Relaxed structures: MoTe2 on PtSe2

In the stack, the two sheets are strained by up to about 3% to share a cell.

The stack (Mo13Pt12Se24Te26), relaxed in r2SCAN+rVV10:
75
Lattice="12.7754 0 0 -6.3877 11.0639 0 0 0 23.9275" pbc="T T F"
Se 2.129 0 7
Se 8.516 0 6.998
Se -1.065 1.843 6.999
Se 5.323 1.845 6.998
Se 2.13 3.688 6.999
Se 8.517 3.687 6.998
Se -1.065 5.531 6.999
Se 5.324 5.532 6.998
Se -4.258 7.375 6.999
Se 2.129 7.376 6.999
Se -1.065 9.22 6.999
Se 5.323 9.22 7
Pt 0 -0.001 8.327
Pt 6.387 0.001 8.325
Pt 3.194 1.844 8.328
Pt 9.582 1.843 8.328
Pt 0 3.687 8.326
Pt 6.388 3.688 8.328
Pt -3.194 5.532 8.325
Pt 3.195 5.532 8.324
Pt 0 7.376 8.325
Pt 6.388 7.376 8.328
Pt -3.194 9.22 8.328
Pt 3.194 9.22 8.327
Se 1.067 5.532 9.647
Se 4.258 0 9.656
Se 10.645 0.002 9.656
Se 1.068 1.843 9.655
Se 7.451 1.844 9.657
Se 4.262 3.69 9.654
Se 10.647 3.685 9.654
Se 7.453 5.53 9.656
Se -2.132 7.372 9.652
Se 4.258 7.379 9.652
Se -5.324 9.22 9.657
Se 1.06 9.222 9.651
Te 5.718 0.455 13.333
Te 9.155 1.306 13.332
Te -0.185 2.157 13.335
Te 3.256 3.005 13.336
Te 6.697 3.856 13.331
Te -2.641 4.712 13.336
Te 0.799 5.56 13.344
Te 4.241 6.406 13.338
Te 7.681 7.262 13.333
Te -1.653 8.117 13.339
Te 1.788 8.964 13.34
Te 5.224 9.814 13.333
Te -4.112 10.668 13.333
Mo 0.31 0.17 15.131
Mo 3.75 1.02 15.132
Mo 7.19 1.872 15.132
Mo 10.628 2.724 15.132
Mo 1.292 3.573 15.133
Mo 4.732 4.424 15.133
Mo 8.171 5.277 15.132
Mo -1.165 6.128 15.134
Mo 2.276 6.978 15.134
Mo 5.715 7.829 15.132
Mo -3.621 8.681 15.131
Mo -0.18 9.532 15.133
Mo 3.26 10.383 15.132
Te 5.715 0.454 16.928
Te 9.154 1.305 16.928
Te -0.181 2.156 16.928
Te 3.258 3.007 16.928
Te 6.698 3.858 16.928
Te -2.638 4.709 16.928
Te 0.802 5.56 16.928
Te 4.241 6.411 16.928
Te 7.68 7.262 16.927
Te -1.655 8.113 16.928
Te 1.784 8.964 16.928
Te 5.224 9.815 16.928
Te -4.112 10.666 16.928
